Relaxed structures from a DFT study of an S vacancy near the interface of h-BN on monolayer MoS2

They can include metastable forms and reference structures, such as a clean host or a free molecule. Learned potentials proposed many of the starting structures, and made any amorphous part.

A periodic cell (B252Mo52N252S103, charge +1, net moment 1 μB), relaxed in HSE06+D3(BJ):
659
Lattice="11.4385 19.8119 0 -11.4384 19.8119 0 0 0 16.3476" pbc="T T T"
S 0.824 4.327 1.523
S -0.042 7.318 1.525
S 2.188 9.637 1.526
S -0.906 10.381 1.548
S -3.992 11.148 1.549
S -1.789 13.436 1.55
S -4.872 14.203 1.549
S -7.956 14.97 1.548
S -8.833 18.02 1.546
S -6.63 20.306 1.549
S -9.71 21.079 1.545
S -7.488 23.363 1.522
S -2.247 24.867 1.55
S -5.331 25.606 1.522
S -0.048 27.157 1.547
S -3.136 27.914 1.545
S -6.225 28.699 1.524
S 2.154 29.443 1.548
S -0.927 30.206 1.546
S 4.36 31.729 1.549
S 1.277 32.495 1.547
S -1.8 33.259 1.549
S 0.402 35.545 1.547
S -0.477 38.596 1.547
S -2.244 5.062 1.557
S 3.041 6.586 1.573
S -3.117 8.097 1.552
S 4.36 11.924 1.559
S 1.289 12.678 1.553
S 6.562 14.211 1.554
S 3.483 14.969 1.556
S 0.406 15.724 1.554
S -2.672 16.486 1.552
S 8.761 16.497 1.55
S -5.753 17.254 1.55
S 5.682 17.257 1.554
S 2.603 18.012 1.554
S -0.477 18.77 1.554
S -3.556 19.536 1.553
S 7.878 19.545 1.552
S 4.8 20.301 1.554
S 1.722 21.059 1.554
S -1.361 21.821 1.554
S 10.076 21.836 1.55
S -4.438 22.584 1.556
S 6.995 22.591 1.554
S 3.919 23.349 1.553
S 0.838 24.11 1.552
S 6.116 25.632 1.553
S 3.036 26.395 1.55
S 5.239 28.676 1.551
S -4.006 30.971 1.55
Mo 1.278 6.078 3.05
Mo -7.074 25.124 3.049
Mo -0.036 0.756 3.078
Mo -0.916 3.799 3.088
Mo -1.794 6.836 3.09
Mo 3.481 8.367 3.051
Mo 0.43 9.095 3.062
Mo -2.67 9.875 3.08
Mo -5.756 10.644 3.082
Mo 5.676 10.645 3.089
Mo 2.602 11.405 3.091
Mo -0.469 12.163 3.082
Mo -3.551 12.928 3.081
Mo -6.636 13.697 3.081
Mo 4.803 13.7 3.091
Mo 1.725 14.455 3.089
Mo -1.353 15.214 3.085
Mo -4.433 15.981 3.083
Mo 7.004 15.988 3.086
Mo -7.515 16.748 3.08
Mo 3.923 16.746 3.088
Mo 0.843 17.502 3.088
Mo -2.237 18.264 3.087
Mo 9.203 18.276 3.083
Mo -5.316 19.033 3.084
Mo 6.121 19.034 3.087
Mo -8.392 19.803 3.077
Mo 3.041 19.791 3.088
Mo -0.039 20.551 3.088
Mo -3.119 21.315 3.089
Mo 8.319 21.324 3.086
Mo -6.199 22.085 3.088
Mo 5.238 22.08 3.087
Mo 2.159 22.84 3.086
Mo -9.266 22.882 3.059
Mo -0.924 23.602 3.086
Mo -4.007 24.365 3.088
Mo 7.436 24.366 3.089
Mo 4.356 25.127 3.086
Mo 1.274 25.889 3.083
Mo -1.812 26.646 3.078
Mo -4.919 27.4 3.059
Mo 6.56 27.408 3.086
Mo 3.476 28.172 3.082
Mo 0.392 28.935 3.079
Mo -2.691 29.695 3.078
Mo 2.597 31.223 3.08
Mo -0.483 31.985 3.08
Mo -3.559 32.749 3.085
Mo 1.72 34.274 3.08
Mo -1.357 35.037 3.082
Mo 0.844 37.325 3.079
S 0.874 4.337 4.596
S -2.242 5.062 4.621
S 0.007 7.333 4.599
S -3.116 8.106 4.618
S 2.175 9.586 4.599
S -0.897 10.371 4.603
S -3.99 11.149 4.613
S 4.361 11.921 4.622
S 1.279 12.676 4.62
S -1.791 13.432 4.615
S -4.873 14.202 4.614
S 6.567 14.211 4.62
S -7.957 14.97 4.613
S 3.482 14.97 4.623
S 0.403 15.724 4.621
S -2.675 16.484 4.618
S 8.766 16.497 4.617
S -5.756 17.252 4.615
S 5.684 17.257 4.62
S -8.835 18.022 4.611
S 2.603 18.012 4.622
S -0.478 18.77 4.621
S -3.559 19.533 4.62
S 7.881 19.543 4.618
S -6.639 20.303 4.616
S 4.8 20.301 4.621
S -9.707 21.093 4.599
S 1.722 21.061 4.62
S -1.359 21.824 4.621
S 10.083 21.829 4.616
S -4.44 22.586 4.62
S 6.995 22.588 4.622
S -7.527 23.397 4.596
S 3.918 23.35 4.62
S 0.838 24.114 4.618
S -2.245 24.877 4.617
S -5.366 25.643 4.597
S 6.114 25.635 4.621
S 3.033 26.398 4.617
S -0.051 27.16 4.612
S -3.149 27.91 4.6
S -6.233 28.648 4.597
S 5.236 28.679 4.616
S 2.151 29.444 4.612
S -0.928 30.203 4.611
S -3.997 30.965 4.616
S 4.359 31.73 4.613
S 1.277 32.495 4.613
S -1.795 33.258 4.615
S 0.404 35.546 4.613
S -0.472 38.597 4.612
N 2.146 5.679 7.84
B 2.418 7.095 7.843
N 3.781 7.567 7.84
N -6.841 25.019 7.837
B -6.568 26.435 7.846
B 1.601 2.848 7.94
N 0.511 3.792 7.937
N -1.939 4.263 7.934
B 0.783 5.206 7.886
B -1.668 5.678 7.9
N -0.306 6.15 7.876
N -2.756 6.623 7.888
B -0.034 7.566 7.863
B -2.485 8.039 7.893
N 1.329 8.039 7.853
N -1.123 8.51 7.87
N -3.574 8.983 7.927
B 4.054 8.983 7.899
B 1.602 9.454 7.883
N 5.415 9.454 7.935
B -0.851 9.926 7.884
N 2.964 9.925 7.913
B -3.302 10.398 7.944
N 0.513 10.397 7.883
N -1.94 10.869 7.911
B 3.237 11.341 7.95
B 0.785 11.812 7.899
B -1.668 12.284 7.909
N 2.147 12.283 7.928
N -0.305 12.755 7.887
N -2.757 13.227 7.928
B 2.419 13.698 7.925
N -7.658 14.169 7.944
B -0.032 14.171 7.885
N 3.781 14.169 7.948
B -2.484 14.642 7.906
N 1.33 14.641 7.891
B -4.935 15.112 7.931
N -1.122 15.114 7.881
B 6.503 15.113 7.932
B -7.386 15.584 7.915
N -3.574 15.585 7.908
B 4.053 15.585 7.921
N 7.865 15.585 7.907
N -6.024 16.056 7.91
B 1.602 16.058 7.898
N 5.414 16.056 7.913
N -8.475 16.529 7.894
B -0.849 16.53 7.898
N 2.963 16.529 7.901
B -3.3 17 7.902
N 0.513 17.002 7.904
B 8.138 17.001 7.902
B -5.752 17.471 7.891
N -1.938 17.473 7.911
B 5.687 17.472 7.895
N 9.5 17.473 7.909
B -8.203 17.944 7.9
N -4.389 17.944 7.893
B 3.235 17.945 7.908
N 7.049 17.944 7.896
N -6.841 18.416 7.886
B 0.785 18.417 7.942
N 4.597 18.416 7.893
N -9.292 18.889 7.928
B -1.665 18.888 7.948
N 2.146 18.889 7.938
B 9.773 18.888 7.945
B -4.116 19.359 7.909
B 7.322 19.359 7.913
B -6.569 19.831 7.893
N -2.754 19.831 7.948
B 4.869 19.832 7.902
N 8.684 19.831 7.948
B -9.021 20.303 7.94
N -5.206 20.302 7.893
N 6.232 20.303 7.902
N -7.659 20.775 7.909
N 3.779 20.775 7.924
B -4.933 21.717 7.896
B 6.504 21.717 7.909
B -7.386 22.189 7.892
N -3.572 22.188 7.927
B 4.052 22.19 7.916
N 7.866 22.189 7.934
N -6.024 22.66 7.869
N 5.414 22.661 7.892
N -8.476 23.133 7.893
N 2.962 23.133 7.933
B -3.299 23.603 7.913
B 8.138 23.603 7.921
B -5.751 24.075 7.858
N -1.939 24.075 7.94
B 5.686 24.076 7.885
B -8.203 24.547 7.857
N -4.389 24.547 7.865
B 3.235 24.547 7.907
N 7.049 24.547 7.887
B 0.784 25.018 7.93
N 4.597 25.02 7.88
B -1.666 25.49 7.91
N 2.145 25.491 7.907
B -4.116 25.963 7.871
N -0.305 25.962 7.907
B 7.32 25.963 7.891
N -2.756 26.435 7.884
B 4.869 26.435 7.895
N -5.206 26.908 7.862
B 2.419 26.906 7.899
N 6.232 26.908 7.899
B -0.032 27.378 7.888
N 3.781 27.379 7.908
N 1.33 27.85 7.89
B -2.483 27.851 7.893
B -4.934 28.323 7.908
N -1.122 28.322 7.883
B 6.503 28.323 7.935
N -3.573 28.795 7.917
B 4.053 28.794 7.944
B 1.603 29.265 7.907
B -0.849 29.738 7.893
N 2.964 29.737 7.945
B -3.301 30.21 7.94
N 0.513 30.209 7.894
N -1.94 30.681 7.915
B 0.785 31.624 7.903
B -1.667 32.096 7.91
N 2.147 32.095 7.931
N -0.305 32.567 7.887
N -2.757 33.039 7.928
B 2.419 33.51 7.922
B -0.032 33.982 7.882
B -2.484 34.454 7.904
N 1.33 34.453 7.886
N -1.122 34.926 7.878
B 1.602 35.869 7.891
B -0.849 36.342 7.894
N 0.513 36.814 7.898
B 0.785 38.229 7.934
B -0.033 0.963 7.986
B -0.85 3.32 7.961
B -5.752 10.869 7.992
B 5.687 10.869 7.977
N -4.391 11.341 7.985
N 4.598 11.811 7.989
B -4.119 12.755 7.967
B 7.32 12.755 7.966
B -6.569 13.226 7.977
B 4.87 13.227 7.978
N -5.208 13.698 7.972
N 6.231 13.698 7.973
N -0.304 19.36 7.975
N 11.134 19.36 7.968
B 2.418 20.304 7.954
B -0.032 20.774 7.997
N -10.11 21.247 7.973
B -2.482 21.245 7.964
N 1.329 21.246 7.992
B 8.956 21.246 7.963
N -1.122 21.717 8
N 10.317 21.718 7.991
B 1.601 22.661 7.972
B -0.849 23.132 7.978
N 0.511 23.604 7.974
N 5.415 29.266 7.97
N -4.391 31.152 7.979
B 3.237 31.152 7.963
N 4.598 31.623 7.997
N -0.034 0.966 11.248
N 1.601 2.854 11.241
N -0.851 3.325 11.245
B 0.511 3.797 11.241
B -1.94 4.269 11.247
N 0.784 5.212 11.236
N -1.668 5.684 11.245
B 2.145 5.684 11.234
B -0.306 6.156 11.24
B -2.757 6.627 11.249
N 2.417 7.099 11.233
N -0.034 7.571 11.24
B 3.779 7.571 11.234
N -2.484 8.042 11.249
B 1.328 8.042 11.237
B -1.123 8.514 11.245
N 4.051 8.986 11.237
N 1.6 9.457 11.24
B 5.413 9.458 11.241
N -0.851 9.929 11.248
B 2.962 9.929 11.241
B 0.511 10.401 11.246
N 5.686 10.872 11.245
N 3.234 11.344 11.246
B 4.596 11.816 11.248
N -6.57 19.835 11.25
N -9.021 20.307 11.247
B -7.659 20.778 11.246
B -10.11 21.25 11.245
N -4.936 21.722 11.248
B 10.315 21.722 11.249
N -7.387 22.194 11.242
B -3.574 22.194 11.25
B -6.025 22.665 11.243
B -8.476 23.137 11.239
N -3.302 23.609 11.248
N -5.753 24.081 11.239
N -8.204 24.552 11.234
B -4.391 24.552 11.243
B -6.842 25.024 11.236
N -1.668 25.496 11.249
N -4.119 25.967 11.241
N -6.57 26.439 11.234
B -2.756 26.439 11.246
B -5.208 26.911 11.238
N -2.484 27.854 11.246
N -4.936 28.326 11.24
B -1.123 28.326 11.25
B -3.574 28.798 11.245
N -3.301 30.213 11.248
B -4.391 31.156 11.248
B -3.574 8.986 11.252
N -3.302 10.401 11.254
N -5.753 10.873 11.256
B -1.94 10.873 11.252
B -4.391 11.345 11.255
N 0.783 11.816 11.25
N -1.668 12.288 11.254
B 2.145 12.288 11.25
N -4.119 12.76 11.256
B -0.306 12.76 11.254
N 7.32 12.759 11.252
N -6.57 13.231 11.256
B -2.757 13.231 11.256
N 4.869 13.231 11.252
B -5.208 13.703 11.256
N 2.417 13.703 11.254
B 6.23 13.703 11.253
B -7.659 14.175 11.255
N -0.034 14.175 11.257
B 3.779 14.175 11.255
N -2.485 14.647 11.258
B 1.328 14.646 11.257
N -4.936 15.118 11.256
B -1.123 15.118 11.258
N 6.503 15.118 11.256
N -7.387 15.59 11.255
B -3.574 15.59 11.257
N 4.051 15.59 11.257
B 7.864 15.59 11.255
B -6.025 16.061 11.255
N 1.6 16.061 11.259
B 5.413 16.061 11.257
B -8.476 16.533 11.254
N -0.851 16.533 11.259
B 2.962 16.533 11.259
N -3.302 17.005 11.257
B 0.511 17.005 11.259
N 8.137 17.005 11.256
N -5.753 17.477 11.255
B -1.94 17.477 11.258
N 5.686 17.477 11.258
B 9.498 17.476 11.255
N -8.204 17.948 11.252
B -4.391 17.948 11.256
N 3.235 17.948 11.26
B 7.047 17.948 11.257
B -6.842 18.42 11.252
N 0.784 18.42 11.26
B 4.596 18.42 11.259
B -9.293 18.891 11.251
N -1.668 18.892 11.258
B 2.145 18.892 11.26
N 9.771 18.892 11.254
N -4.119 19.363 11.254
B -0.306 19.363 11.259
N 7.319 19.363 11.257
B 11.132 19.363 11.252
B -2.757 19.835 11.256
N 4.869 19.835 11.259
B 8.681 19.835 11.254
B -5.208 20.307 11.251
N 2.418 20.307 11.26
B 6.23 20.307 11.258
N -0.034 20.779 11.258
B 3.779 20.778 11.259
N -2.485 21.25 11.254
B 1.328 21.25 11.259
N 8.954 21.25 11.252
B -1.123 21.722 11.256
N 6.503 21.722 11.256
N 4.052 22.194 11.259
B 7.864 22.194 11.254
N 1.601 22.666 11.258
B 5.413 22.665 11.257
N -0.851 23.137 11.254
B 2.962 23.137 11.258
B 0.511 23.609 11.256
N 8.137 23.609 11.252
B -1.94 24.081 11.251
N 5.686 24.081 11.256
N 3.235 24.552 11.257
B 7.047 24.552 11.254
N 0.784 25.024 11.255
B 4.596 25.024 11.257
B 2.145 25.496 11.256
B -0.306 25.968 11.252
N 7.32 25.967 11.252
N 4.869 26.439 11.256
N 2.418 26.911 11.255
B 6.23 26.911 11.254
N -0.033 27.383 11.252
B 3.779 27.383 11.256
B 1.328 27.854 11.254
N 6.503 28.326 11.255
N 4.052 28.798 11.255
N 1.6 29.269 11.254
B 5.413 29.27 11.255
N -0.85 29.741 11.251
B 2.962 29.741 11.255
B 0.511 30.213 11.253
B -1.94 30.685 11.251
N 3.234 31.156 11.255
N 0.783 31.628 11.254
B 4.596 31.628 11.256
N -1.667 32.1 11.252
B 2.145 32.1 11.255
B -0.306 32.571 11.254
B -2.757 33.043 11.253
N 2.417 33.515 11.255
N -0.034 33.986 11.254
N -2.485 34.458 11.255
B 1.328 34.458 11.254
B -1.123 34.93 11.254
N 1.601 35.873 11.254
N -0.851 36.345 11.254
B 0.511 36.817 11.254
N 0.784 38.232 11.252
B -0.034 0.968 14.514
B 1.599 2.854 14.534
B -0.852 3.326 14.528
N 0.51 3.798 14.531
N 5.413 9.46 14.532
B -5.754 10.875 14.52
B 5.686 10.875 14.512
N -4.392 11.346 14.526
B 3.235 11.346 14.541
N 4.596 11.817 14.511
B -4.12 12.761 14.545
B 7.318 12.761 14.541
B -6.571 13.232 14.533
B 4.868 13.233 14.533
N -5.209 13.704 14.54
N 6.229 13.704 14.54
N -0.306 19.366 14.546
N 11.132 19.366 14.538
B -0.034 20.78 14.522
N -10.111 21.252 14.518
B -2.484 21.251 14.548
N 1.327 21.252 14.528
B 8.954 21.251 14.546
N -1.123 21.723 14.515
N 10.315 21.723 14.51
B 1.599 22.667 14.546
B -0.851 23.138 14.533
N 0.51 23.61 14.54
N 5.413 29.272 14.543
N -4.392 31.159 14.52
B 3.235 31.158 14.547
N 4.596 31.629 14.513
N -1.94 4.269 14.563
B 0.782 5.212 14.571
B -1.669 5.684 14.589
N 2.144 5.685 14.598
N -0.307 6.156 14.592
N -2.758 6.629 14.613
B 2.417 7.1 14.602
B -0.035 7.572 14.61
N 3.779 7.573 14.596
B -2.486 8.044 14.607
N 1.328 8.044 14.609
N -1.124 8.516 14.619
N -3.575 8.988 14.581
B 4.052 8.988 14.556
B 1.601 9.46 14.592
B -0.852 9.932 14.611
N 2.963 9.931 14.555
B -3.303 10.404 14.564
N 0.511 10.402 14.609
N -1.941 10.875 14.594
B 0.784 11.818 14.603
B -1.669 12.29 14.601
N 2.146 12.288 14.576
N -0.306 12.761 14.624
N -2.759 13.233 14.585
B 2.418 13.704 14.588
N -7.66 14.175 14.565
B -0.034 14.176 14.631
N 3.779 14.175 14.568
B -2.486 14.648 14.61
N 1.328 14.647 14.627
B -4.937 15.118 14.583
N -1.124 15.12 14.637
B 6.501 15.119 14.583
B -7.388 15.59 14.594
N -3.575 15.591 14.608
B 4.051 15.591 14.598
N 7.863 15.591 14.606
N -6.026 16.062 14.602
B 1.6 16.063 14.623
N 5.412 16.062 14.604
N -8.477 16.535 14.614
B -0.851 16.535 14.622
N 2.962 16.535 14.62
B -3.302 17.006 14.614
N 0.511 17.008 14.617
B 8.136 17.006 14.613
B -5.753 17.477 14.62
N -1.94 17.479 14.607
B 5.685 17.478 14.623
N 9.498 17.479 14.603
N -4.391 17.95 14.62
B -8.205 17.95 14.606
B 3.233 17.951 14.613
N 7.047 17.95 14.621
N -6.843 18.422 14.621
B 0.783 18.423 14.58
N 4.595 18.422 14.627
N -9.294 18.895 14.576
B -1.667 18.894 14.57
N 2.144 18.895 14.585
B 9.771 18.894 14.566
B -4.118 19.365 14.602
B 7.32 19.365 14.603
B -6.57 19.837 14.61
N -2.756 19.837 14.567
B 4.868 19.837 14.617
N 8.682 19.837 14.565
B -9.022 20.309 14.557
N -5.208 20.308 14.611
B 2.416 20.309 14.567
N 6.23 20.309 14.616
N -7.661 20.781 14.587
N 3.778 20.781 14.597
B -4.935 21.723 14.601
B 6.503 21.723 14.608
B -7.388 22.195 14.59
N -3.573 22.194 14.576
B 4.05 22.196 14.603
N 7.865 22.195 14.579
N -6.026 22.667 14.614
N 5.412 22.667 14.625
N -8.478 23.138 14.574
N 2.96 23.139 14.585
B -3.301 23.609 14.582
B 8.136 23.609 14.587
B -5.753 24.081 14.618
N -1.94 24.081 14.563
B 5.685 24.082 14.63
B -8.205 24.553 14.597
N -4.391 24.553 14.615
B 3.233 24.553 14.609
N 7.047 24.553 14.625
N -6.843 25.026 14.623
B 0.782 25.024 14.581
N 4.595 25.026 14.636
B -1.668 25.496 14.59
N 2.144 25.497 14.606
B -4.119 25.969 14.608
N -0.307 25.968 14.598
B 7.319 25.969 14.619
B -6.57 26.441 14.607
N -2.758 26.441 14.608
B 4.868 26.441 14.619
N -5.208 26.913 14.603
B 2.417 26.912 14.612
N 6.23 26.913 14.614
B -0.034 27.384 14.617
N 3.779 27.385 14.605
B -2.486 27.857 14.602
N 1.328 27.856 14.618
B -4.936 28.329 14.565
N -1.124 28.328 14.619
B 6.502 28.329 14.577
N -3.575 28.801 14.572
B 4.052 28.8 14.568
B 1.601 29.271 14.601
B -0.851 29.744 14.611
N 2.963 29.743 14.565
B -3.303 30.216 14.557
N 0.511 30.215 14.612
N -1.942 30.687 14.589
B 0.784 31.63 14.604
B -1.669 32.102 14.597
N 2.146 32.1 14.577
N -0.307 32.573 14.621
N -2.759 33.045 14.581
B 2.418 33.516 14.586
B -0.034 33.988 14.627
B -2.486 34.46 14.607
N 1.328 34.459 14.623
N -1.124 34.932 14.633
B 1.6 35.875 14.617
B -0.851 36.347 14.616
N 0.511 36.82 14.61
B 0.783 38.235 14.572
